Relaxed point defects in NaLiNb2Te4 (Pnnm)

Each is one defect in a periodic cell, named by the atoms that it adds and removes. Nearby atoms may have rearranged, and its site needn't be the most stable one. Unless it was free, the lattice is the bulk crystal's, which may come from another functional.

One Nb vacancy (Li8Na8Nb15Te32, charge -3, atomic moments summing to 1.6 μB), relaxed in r2SCAN+rVV10:
63
Lattice="-6.5622 0 7.5708 -6.5622 0 -7.5708 0 -15.4423 0" pbc="T T T"
Te -7.685 -13.287 -5.674
Te -5.511 -5.654 -5.69
Te -5.451 -2.085 -5.697
Te -7.662 -9.808 -5.63
Te -4.4 -13.349 -3.876
Te -4.452 -9.827 -3.874
Li -6.684 -7.904 -3.87
Na -6.608 -15.422 -3.846
Te -8.723 -5.634 -3.774
Nb -6.569 -3.845 -3.795
Te -8.788 -2.079 -3.786
Nb -6.635 -11.588 -3.681
Li -3.182 -15.145 -2.013
Nb -3.338 -11.567 -2.003
Na -3.277 -7.771 -1.955
Te -7.628 -13.428 -1.854
Nb -9.68 -11.571 -1.898
Te -5.488 -5.648 -1.902
Nb -9.856 -3.875 -1.889
Nb -3.27 -3.885 -1.893
Te -5.418 -2.092 -1.915
Te -7.587 -9.72 -1.839
Na -9.87 -7.757 -1.82
Li -9.812 -15.272 -1.727
Na -0.027 -15.33 -0.004
Te -10.87 -13.374 -0.005
Te -4.306 -13.341 -0.004
Nb -6.559 -11.598 -0.003
Te -10.967 -9.896 -0.006
Te -4.36 -9.834 -0.005
Li -0.003 -8.146 -0.004
Li -6.508 -7.776 -0.004
Te -2.159 -5.658 -0.002
Te -8.707 -5.615 -0.003
Nb -0.02 -3.85 -0.004
Nb -6.545 -3.838 -0.002
Te -8.766 -2.077 -0.002
Te -2.221 -2.067 -0.002
Na -6.474 -0.032 -0.006
Li -9.815 -15.272 1.72
Te -7.629 -13.429 1.847
Te -7.589 -9.72 1.832
Na -9.871 -7.757 1.807
Nb -9.681 -11.571 1.888
Na -3.274 -7.774 1.946
Te -5.488 -5.65 1.896
Nb -9.859 -3.874 1.882
Nb -3.273 -3.884 1.886
Te -5.419 -2.09 1.91
Li -3.183 -15.148 2.01
Nb -3.337 -11.567 1.995
Nb -6.636 -11.588 3.674
Na -6.609 -15.421 3.845
Te -8.724 -5.634 3.763
Nb -6.569 -3.846 3.789
Te -8.787 -2.079 3.778
Te -4.401 -13.349 3.871
Te -4.453 -9.827 3.865
Li -6.683 -7.902 3.862
Te -7.666 -9.806 5.621
Te -7.687 -13.285 5.67
Te -5.509 -5.654 5.683
Te -5.449 -2.086 5.691

One Nb vacancy (Li8Na8Nb15Te32, charge -2, atomic moments summing to 0.8 μB), relaxed in r2SCAN+rVV10:
63
Lattice="-6.5622 0 7.5708 -6.5622 0 -7.5708 0 -15.4423 0" pbc="T T T"
Te -7.696 -13.288 -5.68
Te -5.507 -5.651 -5.691
Te -5.448 -2.083 -5.697
Te -7.672 -9.798 -5.629
Te -4.385 -13.364 -3.871
Te -4.438 -9.813 -3.876
Li -6.679 -7.838 -3.872
Na -6.608 -15.424 -3.848
Te -8.723 -5.63 -3.768
Nb -6.566 -3.844 -3.795
Te -8.786 -2.078 -3.781
Nb -6.609 -11.588 -3.712
Li -3.174 -15.236 -1.995
Nb -3.346 -11.564 -2.004
Na -3.274 -7.751 -1.952
Te -7.629 -13.399 -1.869
Nb -9.723 -11.576 -1.883
Te -7.588 -9.753 -1.851
Te -5.492 -5.649 -1.901
Nb -9.856 -3.873 -1.887
Nb -3.275 -3.883 -1.897
Te -5.422 -2.088 -1.911
Na -9.861 -7.756 -1.804
Li -9.809 -15.341 -1.738
Na -0.03 -15.339 -0.004
Te -10.862 -13.396 -0.004
Te -4.3 -13.346 -0.004
Nb -6.533 -11.6 -0.003
Te -10.987 -9.909 -0.003
Te -4.356 -9.825 -0.004
Li -0.02 -8.061 -0.004
Li -6.535 -7.726 -0.003
Te -8.705 -5.613 -0.004
Te -2.16 -5.65 -0.003
Nb -6.543 -3.838 -0.004
Nb -0.019 -3.846 -0.003
Te -8.761 -2.078 -0.004
Te -2.226 -2.069 -0.004
Na -6.49 -0.02 -0.007
Li -9.809 -15.343 1.732
Te -7.591 -9.753 1.844
Na -9.862 -7.755 1.797
Te -7.628 -13.4 1.862
Nb -9.723 -11.577 1.876
Na -3.273 -7.752 1.943
Te -5.492 -5.649 1.894
Nb -9.857 -3.872 1.88
Nb -3.276 -3.883 1.89
Te -5.423 -2.086 1.904
Li -3.174 -15.244 1.988
Nb -3.347 -11.564 1.996
Nb -6.609 -11.587 3.704
Na -6.608 -15.425 3.845
Te -8.722 -5.629 3.76
Nb -6.564 -3.843 3.788
Te -8.785 -2.079 3.774
Te -4.385 -13.363 3.865
Te -4.438 -9.812 3.867
Li -6.68 -7.836 3.864
Te -7.673 -9.796 5.62
Te -7.694 -13.286 5.674
Te -5.507 -5.652 5.685
Te -5.446 -2.084 5.691

One Nb vacancy (Li8Na8Nb15Te32, charge -4, atomic moments summing to 0.8 μB), relaxed in r2SCAN+rVV10:
63
Lattice="-6.5622 0 7.5708 -6.5622 0 -7.5708 0 -15.4423 0" pbc="T T T"
Te -7.679 -13.28 -5.672
Te -5.515 -5.656 -5.692
Te -5.459 -2.082 -5.698
Te -7.664 -9.816 -5.623
Te -4.388 -13.383 -3.88
Te -4.428 -9.794 -3.868
Na -6.625 -15.417 -3.844
Li -6.678 -7.979 -3.845
Te -8.729 -5.635 -3.771
Nb -6.571 -3.848 -3.796
Te -8.792 -2.082 -3.788
Nb -6.574 -11.586 -3.659
Li -3.181 -15.057 -2.014
Nb -3.357 -11.575 -2.029
Te -7.631 -13.411 -1.857
Nb -9.704 -11.57 -1.917
Na -3.257 -7.77 -1.942
Te -5.495 -5.652 -1.898
Nb -9.864 -3.872 -1.891
Nb -3.278 -3.886 -1.895
Te -5.427 -2.091 -1.912
Te -7.594 -9.737 -1.84
Na -9.861 -7.758 -1.801
Li -9.802 -15.188 -1.724
Na -0.039 -15.324 -0.004
Te -10.899 -13.359 -0.003
Te -4.301 -13.344 -0.005
Nb -6.546 -11.598 -0.002
Te -10.972 -9.889 -0.003
Te -4.344 -9.842 -0.005
Li -0.015 -8.246 -0.004
Li -6.496 -7.887 -0.003
Te -2.161 -5.654 -0.002
Te -8.712 -5.609 -0.003
Nb -0.023 -3.851 -0.005
Nb -6.553 -3.838 -0.004
Te -8.774 -2.074 -0.003
Te -2.226 -2.071 -0.002
Na -6.487 -0.019 -0.007
Li -9.803 -15.189 1.718
Te -7.631 -13.414 1.848
Te -7.595 -9.736 1.836
Na -9.863 -7.756 1.793
Nb -9.703 -11.572 1.909
Na -3.256 -7.772 1.935
Te -5.496 -5.653 1.89
Nb -9.866 -3.872 1.883
Nb -3.281 -3.886 1.888
Te -5.429 -2.089 1.905
Li -3.181 -15.058 2.008
Nb -3.357 -11.575 2.019
Nb -6.574 -11.589 3.652
Na -6.626 -15.415 3.841
Li -6.678 -7.973 3.838
Te -8.728 -5.634 3.762
Nb -6.57 -3.849 3.789
Te -8.79 -2.083 3.78
Te -4.387 -13.382 3.873
Te -4.429 -9.795 3.861
Te -7.665 -9.815 5.614
Te -7.68 -13.279 5.667
Te -5.511 -5.656 5.684
Te -5.458 -2.082 5.69

One Te vacancy (Li8Na8Nb16Te31, charge -2), relaxed in r2SCAN+rVV10:
63
Lattice="-6.5622 0 7.5708 -6.5622 0 -7.5708 0 -15.4423 0" pbc="T T T"
Nb -6.573 -11.517 -7.406
Te -7.634 -13.438 -5.704
Te -5.503 -5.633 -5.685
Te -5.459 -2.035 -5.727
Te -7.698 -9.745 -5.622
Te -4.422 -13.451 -3.822
Nb -6.619 -11.635 -3.8
Te -4.446 -9.853 -3.789
Te -8.724 -5.608 -3.792
Nb -6.548 -3.823 -3.797
Te -8.788 -2.102 -3.815
Na -6.6 -0.036 -3.78
Li -6.592 -7.777 -3.749
Li -9.711 -0.078 -2.157
Te -7.783 -13.414 -1.891
Nb -9.88 -11.579 -1.873
Nb -3.31 -11.632 -1.901
Te -7.682 -9.835 -1.898
Na -3.309 -7.754 -1.899
Na -9.872 -7.733 -1.927
Te -5.513 -5.64 -1.887
Nb -9.881 -3.856 -1.885
Nb -3.292 -3.872 -1.859
Te -5.435 -2.078 -1.882
Li -3.213 -15.27 -1.81
Te -11.012 -9.795 -0.054
Na -6.59 -15.429 0.014
Na -11.582 -14.195 -0.031
Te -4.385 -13.405 0.017
Nb -6.62 -11.661 -0.042
Te -4.436 -9.888 0.005
Li -6.613 -7.923 0.025
Li -0.029 -7.89 -0.021
Te -8.738 -5.613 -0.002
Te -2.156 -5.647 -0.003
Nb -6.588 -3.826 0.001
Nb -0.011 -3.83 -0.007
Te -8.804 -2.035 -0.009
Te -2.191 -2.038 0.001
Te -7.879 -13.371 1.844
Nb -10.125 -11.609 1.808
Li -3.235 -15.323 1.862
Nb -3.255 -11.626 1.905
Te -7.761 -9.9 1.871
Na -9.881 -7.741 1.88
Na -3.358 -7.728 1.898
Te -5.527 -5.634 1.895
Nb -3.295 -3.873 1.856
Nb -9.869 -3.847 1.888
Te -5.442 -2.073 1.896
Li -9.748 -0.17 2.134
Li -6.634 -7.984 3.733
Na -6.616 -15.394 3.795
Te -4.371 -13.421 3.837
Nb -6.607 -11.661 3.765
Te -4.447 -9.875 3.767
Te -8.724 -5.609 3.785
Nb -6.552 -3.82 3.806
Te -8.777 -2.088 3.83
Te -7.665 -9.844 5.682
Te -5.513 -5.641 5.674
Te -5.459 -2.022 5.721
Te -7.618 -13.354 5.787

One Te vacancy (Li8Na8Nb16Te31, charge -1, atomic moments summing to 0.8 μB), relaxed in r2SCAN+rVV10:
63
Lattice="-6.5622 0 7.5708 -6.5622 0 -7.5708 0 -15.4423 0" pbc="T T T"
Te -7.673 -13.407 -5.717
Te -5.5 -5.64 -5.683
Te -5.457 -2.035 -5.732
Te -7.714 -9.776 -5.62
Te -4.39 -13.422 -3.861
Nb -6.613 -11.65 -3.796
Te -4.442 -9.87 -3.814
Li -6.588 -7.739 -3.765
Te -8.717 -5.608 -3.79
Nb -6.538 -3.824 -3.803
Te -8.771 -2.102 -3.824
Na -6.591 -0.006 -3.797
Li -9.708 -0.159 -2.153
Te -7.783 -13.409 -1.868
Nb -3.312 -11.625 -1.906
Te -7.667 -9.836 -1.892
Na -9.86 -7.733 -1.913
Na -3.336 -7.743 -1.912
Te -5.513 -5.634 -1.887
Nb -9.869 -3.855 -1.89
Nb -3.286 -3.877 -1.855
Te -5.428 -2.076 -1.892
Li -3.238 -15.34 -1.825
Nb -9.887 -11.566 -1.816
Na -11.723 -14.317 -0.007
Te -4.392 -13.402 0.009
Nb -6.631 -11.661 0.002
Te -4.453 -9.879 0
Te -11.041 -9.792 -0.021
Li -6.601 -7.831 0.008
Li -0.045 -7.84 -0.009
Te -2.154 -5.654 -0.001
Te -8.729 -5.611 -0.002
Nb -6.579 -3.821 -0.001
Nb -0.011 -3.838 -0.002
Te -8.797 -2.044 -0.003
Te -2.184 -2.044 0.001
Na -6.582 -0.006 0.005
Nb -0.08 -11.509 0.067
Nb -9.977 -11.595 1.775
Li -3.25 -15.366 1.856
Te -7.826 -13.406 1.859
Nb -3.302 -11.617 1.911
Te -7.718 -9.867 1.886
Na -9.864 -7.729 1.89
Na -3.356 -7.731 1.901
Te -5.517 -5.628 1.89
Nb -9.868 -3.853 1.889
Nb -3.286 -3.876 1.856
Te -5.43 -2.076 1.894
Li -9.731 -0.209 2.125
Na -6.599 -15.431 3.802
Nb -6.632 -11.659 3.785
Te -4.466 -9.863 3.794
Li -6.612 -7.853 3.76
Te -8.716 -5.606 3.787
Nb -6.539 -3.821 3.809
Te -8.771 -2.1 3.83
Te -4.384 -13.408 3.868
Te -7.702 -9.81 5.646
Te -5.501 -5.642 5.682
Te -5.451 -2.031 5.734
Te -7.657 -13.384 5.762

One interstitial Nb atom (Li8Na8Nb17Te32, charge +1), relaxed in r2SCAN+rVV10:
65
Lattice="-6.5622 0 7.5708 -6.5622 0 -7.5708 0 -15.4423 0" pbc="T T T"
Te -5.494 -5.633 -5.683
Te -5.442 -2.075 -5.675
Te -7.666 -13.348 -5.648
Te -7.607 -9.789 -5.647
Nb -6.503 -11.597 -3.775
Te -8.724 -5.603 -3.771
Nb -6.558 -3.837 -3.782
Te -8.785 -2.085 -3.778
Na -6.635 -0.051 -3.763
Li -6.59 -7.531 -3.747
Te -4.413 -13.521 -3.618
Te -4.496 -9.648 -3.63
Nb -10.087 -11.567 -2.301
Te -7.715 -13.313 -1.905
Nb -3.268 -11.557 -1.915
Te -7.627 -9.813 -1.902
Na -9.85 -7.722 -1.891
Na -3.197 -7.62 -1.885
Te -5.497 -5.635 -1.882
Nb -9.851 -3.864 -1.876
Nb -3.289 -3.867 -1.893
Te -5.449 -2.087 -1.881
Li -3.257 -0.175 -1.872
Li -9.881 -0.051 -1.916
Na -6.538 -15.4 -0.001
Te -4.142 -13.466 -0.001
Te -10.96 -13.341 -0.001
Nb -6.131 -11.602 -0.002
Nb -0.055 -11.593 -0.001
Nb -8.782 -11.546 -0.002
Te -11.021 -9.828 -0.001
Te -4.213 -9.704 -0.002
Li -13.116 -7.621 -0.001
Li -6.529 -7.645 -0.002
Te -8.724 -5.629 -0.001
Te -2.135 -5.595 -0.001
Nb -13.11 -3.827 -0.002
Nb -6.576 -3.839 -0.002
Te -8.771 -2.054 -0.002
Te -2.201 -2.079 -0.002
Na -0.022 -0.002 -0.002
Te -7.715 -13.312 1.903
Nb -3.269 -11.557 1.912
Te -7.628 -9.814 1.899
Na -9.851 -7.722 1.888
Na -3.196 -7.621 1.882
Te -5.496 -5.635 1.878
Nb -9.852 -3.863 1.873
Nb -3.29 -3.866 1.89
Te -5.45 -2.087 1.878
Li -3.257 -0.176 1.869
Li -9.882 -0.053 1.914
Nb -10.088 -11.566 2.298
Te -4.413 -13.522 3.615
Te -4.496 -9.648 3.629
Li -6.589 -7.529 3.745
Nb -6.503 -11.597 3.773
Te -8.724 -5.603 3.766
Nb -6.558 -3.837 3.778
Te -8.785 -2.085 3.775
Na -6.635 -0.051 3.761
Te -7.666 -13.348 5.645
Te -7.607 -9.789 5.645
Te -5.493 -5.633 5.68
Te -5.441 -2.076 5.672

One interstitial Nb atom (Li8Na8Nb17Te32, charge +3, atomic moments summing to 1.6 μB), loosely relaxed in r2SCAN+rVV10:
65
Lattice="-6.5622 0 7.5708 -6.5622 0 -7.5708 0 -15.4423 0" pbc="T T T"
Te -7.715 -13.432 -5.696
Te -7.65 -9.837 -5.72
Te -5.549 -5.599 -5.713
Te -5.403 -2.104 -5.679
Nb -6.523 -11.662 -3.891
Li -6.589 -7.486 -3.851
Te -4.305 -13.383 -3.816
Te -4.395 -9.86 -3.769
Te -8.707 -5.598 -3.835
Nb -6.563 -3.831 -3.788
Te -8.784 -2.09 -3.75
Na -6.548 -0.039 -3.768
Na -10.085 -7.583 -2.257
Te -7.531 -9.833 -2.153
Te -7.688 -13.328 -1.895
Nb -3.279 -11.602 -1.876
Nb -9.84 -11.52 -1.855
Na -3.251 -7.714 -1.866
Te -5.449 -5.632 -1.946
Nb -9.828 -3.943 -1.864
Nb -3.281 -3.84 -1.885
Te -5.472 -2.116 -1.86
Li -9.823 -0.064 -1.886
Li -3.313 -0.117 -1.898
Te -10.889 -13.368 -0.002
Te -4.408 -13.354 -0.004
Nb -0.053 -11.664 -0.002
Nb -6.62 -11.528 -0.002
Te -11.149 -9.775 -0.003
Te -4.411 -9.819 -0.003
Nb -8.648 -8.878 -0.002
Li -0.097 -7.517 -0.002
Li -6.151 -7.375 -0.002
Te -8.724 -5.889 -0.001
Te -2.185 -5.587 -0.001
Nb -6.594 -3.934 -0.002
Nb -0.035 -3.802 -0.003
Te -8.766 -2.17 -0.002
Te -2.223 -2.024 -0.003
Na -13.07 -0.049 -0.004
Na -6.618 -0.025 -0.004
Te -7.689 -13.329 1.89
Nb -3.28 -11.602 1.87
Nb -9.84 -11.519 1.851
Na -3.251 -7.716 1.863
Te -5.449 -5.632 1.942
Nb -9.829 -3.942 1.86
Nb -3.282 -3.838 1.88
Te -5.474 -2.114 1.855
Li -9.824 -0.065 1.882
Li -3.314 -0.116 1.893
Te -7.531 -9.832 2.149
Na -10.086 -7.582 2.252
Te -8.783 -2.091 3.745
Te -4.306 -13.383 3.812
Te -4.395 -9.861 3.765
Li -6.589 -7.486 3.847
Te -8.706 -5.598 3.829
Nb -6.562 -3.831 3.783
Na -6.549 -0.039 3.765
Nb -6.524 -11.662 3.887
Te -7.716 -13.432 5.691
Te -7.65 -9.836 5.716
Te -5.549 -5.599 5.708
Te -5.402 -2.104 5.674

One interstitial Nb atom (Li8Na8Nb17Te32, charge -1), loosely relaxed in r2SCAN+rVV10:
65
Lattice="-6.5622 0 7.5708 -6.5622 0 -7.5708 0 -15.4423 0" pbc="T T T"
Te -5.497 -5.636 -5.689
Te -5.443 -2.055 -5.682
Te -7.699 -13.253 -5.622
Te -7.646 -9.88 -5.617
Li -6.616 -7.64 -3.812
Te -8.714 -5.592 -3.773
Nb -6.544 -3.827 -3.782
Te -8.779 -2.085 -3.782
Na -6.678 -0.006 -3.794
Te -4.376 -13.627 -3.664
Nb -6.31 -11.603 -3.726
Te -4.473 -9.544 -3.678
Nb -10.176 -11.568 -2.296
Nb -3.481 -11.562 -1.969
Te -7.734 -13.286 -1.936
Te -7.647 -9.84 -1.933
Na -9.804 -7.702 -1.865
Na -3.152 -7.63 -1.879
Te -5.494 -5.64 -1.883
Nb -9.856 -3.857 -1.877
Nb -3.292 -3.859 -1.889
Te -5.446 -2.062 -1.882
Li -3.227 -0.101 -1.867
Li -9.848 -0.023 -1.893
Na -6.593 -15.35 -0.001
Na -0.061 -15.349 -0.002
Te -4.182 -13.516 -0.002
Te -10.907 -13.399 -0.001
Nb -13.052 -11.595 -0.001
Nb -6.122 -11.602 -0.002
Nb -8.787 -11.544 -0.001
Te -10.974 -9.767 -0.001
Te -4.253 -9.651 -0.003
Li -0.045 -7.887 -0.001
Li -6.515 -7.814 -0.001
Te -8.703 -5.608 0
Te -2.121 -5.588 -0.002
Nb -13.102 -3.818 -0.003
Nb -6.555 -3.828 -0.001
Te -8.763 -2.057 -0.001
Te -2.193 -2.068 -0.001
Te -7.734 -13.287 1.932
Te -7.648 -9.84 1.93
Na -9.805 -7.702 1.864
Na -3.152 -7.631 1.876
Te -5.492 -5.641 1.88
Nb -9.857 -3.856 1.875
Nb -3.292 -3.859 1.886
Te -5.446 -2.061 1.88
Li -3.227 -0.1 1.865
Li -9.849 -0.025 1.89
Nb -3.481 -11.561 1.964
Nb -10.175 -11.568 2.295
Te -4.376 -13.625 3.661
Nb -6.312 -11.603 3.724
Te -4.474 -9.545 3.675
Li -6.616 -7.639 3.808
Te -8.713 -5.591 3.769
Nb -6.543 -3.827 3.779
Te -8.778 -2.085 3.779
Na -6.678 -0.005 3.792
Te -7.699 -13.253 5.622
Te -7.648 -9.88 5.615
Te -5.496 -5.636 5.685
Te -5.442 -2.055 5.678

One interstitial Nb atom (Li8Na8Nb17Te32, charge -3), loosely relaxed in r2SCAN+rVV10:
65
Lattice="-6.5622 0 7.5708 -6.5622 0 -7.5708 0 -15.4423 0" pbc="T T T"
Li -6.612 -8.038 -7.51
Te -5.508 -5.654 -5.728
Te -5.463 -2.084 -5.703
Te -7.641 -13.246 -5.545
Te -7.597 -9.931 -5.531
Li -6.663 -7.603 -3.893
Te -4.328 -13.84 -3.77
Te -8.741 -5.6 -3.805
Nb -6.54 -3.856 -3.8
Te -8.8 -2.115 -3.805
Na -6.728 -0.03 -3.766
Nb -6.081 -11.62 -3.679
Te -4.504 -9.331 -3.711
Nb -10.28 -11.604 -2.192
Nb -3.411 -11.595 -2.103
Te -7.752 -13.242 -1.916
Te -7.686 -9.935 -1.895
Na -9.793 -7.712 -1.947
Te -5.512 -5.677 -1.892
Nb -9.909 -3.873 -1.903
Nb -3.327 -3.891 -1.902
Te -5.455 -2.082 -1.905
Li -9.906 -0.044 -1.946
Na -3.124 -7.645 -1.829
Li -3.188 -0.016 -1.824
Na -6.564 -15.348 -0.057
Te -10.92 -13.555 -0.139
Te -10.988 -9.696 -0.121
Li -6.476 -7.948 -0.082
Te -4.165 -13.462 -0.012
Nb -12.987 -11.619 0.047
Nb -6.225 -11.617 -0.007
Te -4.214 -9.758 -0.02
Te -8.71 -5.615 -0.038
Te -2.135 -5.598 0.003
Nb -6.538 -3.846 -0.016
Te -8.766 -2.077 -0.034
Te -2.221 -2.094 -0.017
Na -0.099 -15.383 0.07
Nb -8.958 -11.584 0.199
Na -9.771 -7.716 1.791
Li -9.861 -0.142 1.816
Li -3.253 -0.017 1.844
Te -7.676 -13.365 1.916
Te -7.579 -9.794 1.915
Na -3.17 -7.713 1.854
Te -5.511 -5.687 1.854
Nb -9.879 -3.879 1.85
Nb -3.357 -3.875 1.87
Te -5.469 -2.05 1.86
Nb -3.427 -11.588 1.989
Nb -9.772 -11.526 2.796
Te -4.429 -13.589 3.647
Te -4.5 -9.632 3.67
Nb -6.525 -3.849 3.747
Nb -6.439 -11.622 3.751
Li -6.617 -7.757 3.836
Te -8.711 -5.613 3.753
Te -8.781 -2.121 3.768
Na -6.705 -0.008 3.825
Te -7.694 -13.3 5.715
Te -7.649 -9.883 5.702
Te -5.519 -5.669 5.657
Te -5.467 -2.058 5.655
Nb -6.535 -3.836 7.536

One interstitial Nb atom (Li8Na8Nb17Te32, charge +2, atomic moments summing to 2.4 μB), loosely relaxed in r2SCAN+rVV10:
65
Lattice="-6.5622 0 7.5708 -6.5622 0 -7.5708 0 -15.4423 0" pbc="T T T"
Te -7.726 -13.452 -5.708
Te -7.649 -9.847 -5.723
Te -5.551 -5.605 -5.71
Te -5.406 -2.099 -5.676
Nb -6.535 -11.685 -3.907
Te -4.303 -13.391 -3.825
Te -4.404 -9.869 -3.769
Li -6.595 -7.513 -3.841
Te -8.711 -5.6 -3.832
Nb -6.569 -3.83 -3.791
Te -8.789 -2.086 -3.751
Na -6.553 -0.025 -3.768
Te -7.507 -9.809 -2.174
Na -10.087 -7.602 -2.249
Te -7.682 -13.319 -1.889
Nb -3.276 -11.613 -1.874
Nb -9.834 -11.512 -1.868
Na -3.254 -7.727 -1.873
Te -5.455 -5.631 -1.944
Nb -9.835 -3.939 -1.868
Nb -3.283 -3.84 -1.883
Te -5.472 -2.11 -1.867
Li -3.319 -0.094 -1.897
Li -9.822 -0.038 -1.882
Te -4.413 -13.356 -0.002
Te -10.887 -13.35 -0.003
Nb -0.061 -11.679 -0.002
Nb -6.606 -11.512 -0.003
Te -11.143 -9.778 -0.002
Te -4.392 -9.819 -0.002
Nb -8.634 -8.852 -0.002
Li -0.082 -7.559 -0.002
Li -6.146 -7.388 -0.002
Te -8.727 -5.855 -0.001
Te -2.182 -5.593 -0.002
Nb -6.589 -3.924 -0.002
Nb -0.033 -3.802 -0.002
Te -8.771 -2.164 -0.002
Te -2.221 -2.023 -0.002
Na -13.056 -0.042 -0.004
Na -6.617 -0.017 -0.004
Te -7.681 -13.319 1.884
Nb -3.275 -11.613 1.87
Nb -9.833 -11.512 1.863
Na -3.253 -7.726 1.869
Te -5.456 -5.631 1.939
Nb -9.836 -3.939 1.865
Nb -3.283 -3.839 1.878
Te -5.473 -2.109 1.863
Li -3.319 -0.094 1.892
Li -9.822 -0.038 1.877
Te -7.507 -9.809 2.169
Na -10.086 -7.603 2.246
Te -8.788 -2.086 3.746
Te -4.303 -13.39 3.819
Te -4.403 -9.868 3.766
Li -6.595 -7.513 3.836
Te -8.711 -5.6 3.827
Nb -6.568 -3.83 3.786
Na -6.552 -0.023 3.765
Nb -6.534 -11.684 3.902
Te -7.727 -13.45 5.702
Te -7.65 -9.847 5.718
Te -5.551 -5.604 5.706
Te -5.405 -2.1 5.671

One interstitial Nb atom (Li8Na8Nb17Te32, charge -2, atomic moments summing to 0.8 μB), loosely relaxed in r2SCAN+rVV10:
65
Lattice="-6.5622 0 7.5708 -6.5622 0 -7.5708 0 -15.4423 0" pbc="T T T"
Te -5.495 -5.63 -5.696
Te -5.444 -2.046 -5.689
Te -7.717 -13.23 -5.616
Te -7.668 -9.902 -5.599
Na -6.721 -15.431 -3.807
Li -6.647 -7.679 -3.834
Te -8.712 -5.584 -3.78
Nb -6.538 -3.822 -3.787
Te -8.78 -2.086 -3.786
Te -4.383 -13.699 -3.704
Nb -6.255 -11.603 -3.709
Te -4.483 -9.48 -3.714
Nb -10.236 -11.574 -2.283
Nb -3.562 -11.568 -2.099
Te -7.723 -13.274 -1.929
Te -7.626 -9.834 -1.925
Na -9.773 -7.69 -1.862
Na -3.153 -7.648 -1.866
Te -5.494 -5.636 -1.881
Nb -9.857 -3.85 -1.877
Nb -3.295 -3.855 -1.884
Te -5.446 -2.052 -1.888
Li -9.836 -0.04 -1.887
Li -3.216 -0.049 -1.843
Na -6.549 -15.311 -0.002
Na -0.086 -15.308 -0.002
Te -4.142 -13.47 -0.001
Te -10.886 -13.43 -0.001
Nb -12.978 -11.592 -0.001
Nb -6.135 -11.594 -0.001
Nb -8.806 -11.531 -0.001
Te -10.955 -9.728 -0.002
Te -4.185 -9.708 -0.002
Li -0.075 -8.025 -0.001
Li -6.469 -7.934 -0.001
Te -8.694 -5.596 -0.001
Te -2.118 -5.586 -0.002
Nb -13.102 -3.812 -0.002
Nb -6.547 -3.818 -0.001
Te -2.194 -2.06 -0.002
Te -8.752 -2.046 -0.002
Li -3.216 -0.049 1.841
Te -7.723 -13.275 1.927
Te -7.627 -9.835 1.923
Na -9.773 -7.69 1.859
Na -3.154 -7.65 1.863
Te -5.494 -5.636 1.878
Nb -3.295 -3.854 1.88
Nb -9.856 -3.849 1.873
Te -5.445 -2.052 1.886
Li -9.836 -0.041 1.884
Nb -3.562 -11.568 2.097
Nb -10.237 -11.574 2.28
Te -4.383 -13.699 3.701
Nb -6.255 -11.604 3.707
Te -4.484 -9.48 3.712
Na -6.722 -15.431 3.805
Li -6.648 -7.68 3.831
Te -8.711 -5.584 3.775
Nb -6.538 -3.822 3.784
Te -8.78 -2.086 3.784
Te -7.718 -13.23 5.613
Te -7.669 -9.902 5.597
Te -5.495 -5.631 5.692
Te -5.444 -2.046 5.685

One interstitial Te atom (Li8Na8Nb16Te33, charge +2), relaxed in r2SCAN+rVV10:
65
Lattice="-6.5622 0 7.5708 -6.5622 0 -7.5708 0 -15.4423 0" pbc="T T T"
Te -7.602 -9.921 -5.752
Te -7.751 -13.498 -5.719
Te -5.503 -5.617 -5.695
Te -5.475 -2.067 -5.691
Nb -6.509 -11.776 -3.917
Te -4.32 -13.524 -3.764
Te -4.464 -9.89 -3.814
Li -6.562 -7.503 -3.796
Te -8.731 -5.599 -3.754
Nb -6.575 -3.814 -3.804
Te -8.776 -2.047 -3.783
Na -6.59 -0.03 -3.763
Te -7.813 -10.04 -2.322
Na -3.144 -7.78 -2.059
Te -5.462 -5.585 -1.958
Te -7.691 -13.374 -1.871
Nb -9.958 -11.71 -1.875
Nb -3.279 -11.639 -1.93
Nb -9.875 -3.812 -1.905
Nb -3.262 -3.846 -1.908
Te -5.431 -2.078 -1.904
Li -9.847 -0.105 -1.877
Li -3.302 -0.148 -1.894
Na -9.882 -7.713 -1.841
Te -10.924 -13.553 -0.002
Te -4.464 -13.285 -0.004
Nb -13.108 -11.751 -0.002
Nb -6.719 -11.448 -0.002
Te -10.999 -9.905 -0.002
Te -4.318 -9.89 -0.003
Te -7.411 -8.424 -0.004
Li -5.151 -7.225 -0.001
Te -2.205 -5.653 0
Te -8.752 -5.477 0.001
Nb -6.538 -3.818 -0.001
Nb -0.041 -3.835 -0.002
Te -2.237 -2.067 0
Te -8.77 -2.043 -0.001
Na -0.039 -0.078 -0.003
Na -6.549 -0.037 -0.002
Na -9.882 -7.713 1.839
Te -7.692 -13.373 1.866
Nb -9.958 -11.709 1.871
Nb -3.28 -11.639 1.925
Nb -9.878 -3.812 1.903
Nb -3.266 -3.846 1.906
Te -5.432 -2.077 1.902
Li -9.849 -0.112 1.873
Li -3.305 -0.147 1.892
Te -5.465 -5.587 1.957
Na -3.143 -7.781 2.058
Te -7.813 -10.036 2.318
Te -4.321 -13.524 3.76
Te -4.465 -9.89 3.811
Li -6.569 -7.514 3.798
Te -8.73 -5.599 3.751
Nb -6.574 -3.814 3.803
Te -8.774 -2.046 3.78
Na -6.591 -0.029 3.76
Nb -6.511 -11.775 3.912
Te -7.752 -13.496 5.715
Te -7.601 -9.92 5.749
Te -5.5 -5.618 5.692
Te -5.472 -2.067 5.688
Li -6.561 -7.603 7.568
